Relaxed surfaces of NbSe3 (P21/m)

Miller indices refer to the conventional cell with roughly a = 5.2 Å, b = 3.5 Å, c = 9.4 Å, beta = 97.5°. A slab's termination, or an adsorbate's site, needn't be the most stable one. Unless it was free, the lattice is the bulk crystal's, which may come from another functional.

A (001) slab (4 Nb and 12 Se atoms), relaxed in r2SCAN+rVV10:
16
Lattice="3.4772 0 0 0 5.2947 0 0 0 30.2069" pbc="T T F"
Se 2.608 0.691 7.374
Se 2.608 3.247 7.375
Nb 0.869 1.969 8.909
Se 0.869 4.616 9.996
Se 2.608 1.968 10.906
Nb 2.608 4.617 11.993
Se 0.869 0.605 13.517
Se 0.869 3.338 13.527
Se 2.608 1.956 16.68
Se 2.608 4.69 16.69
Nb 0.869 0.678 18.214
Se 0.869 3.327 19.3
Se 2.608 0.679 20.211
Nb 2.608 3.326 21.298
Se 0.869 2.048 22.832
Se 0.869 4.603 22.833

A (10-2) slab (6 Nb and 18 Se atoms), relaxed in r2SCAN+rVV10:
24
Lattice="3.4772 0 0 0 13.1287 0 0 0 26.5556" pbc="T T F"
Se 0.869 2.656 7.505
Se 2.608 5.303 8.485
Se 0.869 0.81 8.99
Se 2.608 8.448 9.319
Nb 2.608 2.771 9.503
Nb 0.869 6.661 9.947
Se 0.869 4.073 10.975
Se 0.869 11.944 11.091
Se 2.608 6.828 11.91
Se 2.608 1.575 12.052
Se 0.869 10.004 12.806
Nb 2.608 12.028 13.057
Nb 0.869 2.995 13.499
Se 2.608 5.02 13.75
Se 0.869 0.319 14.504
Se 0.869 8.195 14.646
Se 2.608 3.08 15.465
Se 2.608 10.95 15.58
Nb 2.608 8.362 16.609
Nb 0.869 12.252 17.052
Se 0.869 6.575 17.236
Se 2.608 1.084 17.566
Se 0.869 9.721 18.07
Se 2.608 12.368 19.051

A (10-1) slab (6 Nb and 18 Se atoms), relaxed in r2SCAN+rVV10:
24
Lattice="3.4772 0 0 0 10.1031 0 0 0 27.297" pbc="T T F"
Se 2.608 8.415 7.18
Se 0.869 2.327 7.646
Se 2.608 5.17 7.556
Nb 0.869 6.973 8.41
Nb 2.608 3.204 9.449
Se 0.869 1.2 9.725
Se 2.608 7.905 10.157
Se 0.869 4.967 10.322
Se 2.608 3.074 12.271
Se 0.869 0.195 12.437
Se 2.608 6.895 12.494
Nb 0.869 4.94 13.067
Nb 2.608 0.981 14.23
Se 0.869 9.128 14.803
Se 2.608 5.725 14.86
Se 0.869 2.846 15.026
Se 2.608 0.953 16.975
Se 0.869 8.119 17.14
Se 2.608 4.72 17.572
Nb 0.869 2.716 17.848
Nb 2.608 9.051 18.888
Se 0.869 0.75 19.741
Se 2.608 3.593 19.651
Se 0.869 7.608 20.117

A (101) slab (6 Nb and 18 Se atoms), relaxed in r2SCAN+rVV10:
24
Lattice="3.4772 0 0 0 11.3881 0 0 0 26.8919" pbc="T T F"
Se 2.608 6.639 7.45
Se 0.869 3.846 7.921
Se 0.869 0.58 8.218
Nb 2.608 2.25 9.119
Se 2.608 8.177 9.261
Nb 0.869 6.152 9.39
Se 2.608 4.595 10.594
Se 0.869 1.686 11.01
Se 2.608 9.704 11.694
Se 0.869 6.838 12.125
Se 0.869 3.139 13.107
Nb 2.608 5.169 13.281
Nb 0.869 9.287 13.611
Se 2.608 11.317 13.784
Se 2.608 7.618 14.767
Se 0.869 4.752 15.198
Se 2.608 1.382 15.882
Se 0.869 9.861 16.298
Nb 2.608 8.304 17.502
Se 0.869 6.279 17.631
Nb 0.869 0.818 17.773
Se 2.608 2.488 18.674
Se 2.608 10.61 18.971
Se 0.869 7.817 19.442

A (100) slab (6 Nb and 18 Se atoms), relaxed in r2SCAN+rVV10:
24
Lattice="3.4772 0 0 0 9.3727 0 0 0 29.5747" pbc="T T F"
Se 0.869 2.021 7.05
Se 0.869 5.024 8.319
Nb 2.608 3.055 8.632
Se 2.608 7.697 9.216
Se 0.869 1.671 10.039
Nb 0.869 6.352 10.698
Se 2.608 4.417 11.037
Se 2.608 8.176 11.546
Se 0.869 1.951 12.586
Se 0.869 5.693 13.439
Nb 2.608 3.68 13.679
Se 2.608 8.427 14.4
Se 0.869 2.419 15.175
Nb 0.869 7.166 15.896
Se 2.608 5.153 16.136
Se 2.608 8.895 16.989
Se 0.869 2.67 18.029
Se 0.869 6.429 18.538
Nb 2.608 4.494 18.877
Se 2.608 9.175 19.536
Se 0.869 3.148 20.358
Nb 0.869 7.791 20.943
Se 2.608 5.822 21.256
Se 2.608 8.825 22.525

A (102) slab (8 Nb and 24 Se atoms), relaxed in r2SCAN+rVV10:
32
Lattice="3.4772 0 0 0 15.0864 0 0 0 29.3297" pbc="T T F"
Se 2.608 5.27 7.475
Se 0.869 2.722 8.715
Se 2.608 7.242 8.748
Nb 0.869 5.345 9.478
Se 0.869 14.784 10.021
Nb 2.608 1.571 10.341
Se 2.608 9.504 10.684
Se 2.608 4.223 11.084
Se 0.869 6.818 11.907
Se 2.608 11.493 12.101
Se 0.869 1.542 12.31
Nb 0.869 9.544 12.681
Nb 2.608 5.551 13.499
Se 0.869 3.543 13.891
Se 2.608 13.586 13.855
Se 2.608 8.308 14.239
Se 0.869 10.953 15.091
Se 2.608 0.631 15.438
Se 0.869 5.674 15.474
Nb 0.869 13.71 15.831
Nb 2.608 9.716 16.649
Se 2.608 2.632 17.02
Se 0.869 7.767 17.228
Se 2.608 12.442 17.423
Se 0.869 15.037 18.246
Se 0.869 9.756 18.646
Nb 0.869 2.603 18.989
Se 2.608 4.476 19.308
Nb 2.608 13.915 19.851
Se 2.608 1.452 20.615
Se 0.869 12.019 20.581
Se 0.869 13.99 21.854

A (10-3) slab (8 Nb and 24 Se atoms), relaxed in r2SCAN+rVV10 with the first 16 atoms held:
32
Lattice="3.4772 0 0 0 17.2836 0 0 0 28.4507" pbc="T T F"
Se 0.869 13.15 11.62
Se 2.608 0.583 11.712
Nb 2.608 15.048 12.21
Se 2.608 5.859 12.531
Se 0.869 10.842 13.077
Nb 0.869 1.653 13.398
Se 0.869 16.118 13.895
Se 2.608 3.552 13.988
Se 0.869 8.683 14.463
Se 2.608 13.4 14.555
Nb 2.608 10.581 15.053
Se 2.608 1.393 15.374
Se 0.869 6.376 15.92
Nb 0.869 14.471 16.241
Se 0.869 11.652 16.739
Se 2.608 16.369 16.831
Se 0.869 2.506 7.454
Se 0.869 0.408 8.588
Se 2.608 4.926 8.904
Nb 2.608 2.244 9.434
Se 0.869 15.289 10.245
Se 2.608 7.887 10.339
Nb 0.869 6.003 10.582
Se 0.869 3.244 11.124
Se 2.608 8.991 17.327
Nb 2.608 6.232 17.868
Se 0.869 4.348 18.112
Se 2.608 14.229 18.206
Nb 0.869 9.991 19.016
Se 0.869 7.309 19.547
Se 2.608 11.827 19.863
Se 2.608 9.729 20.997
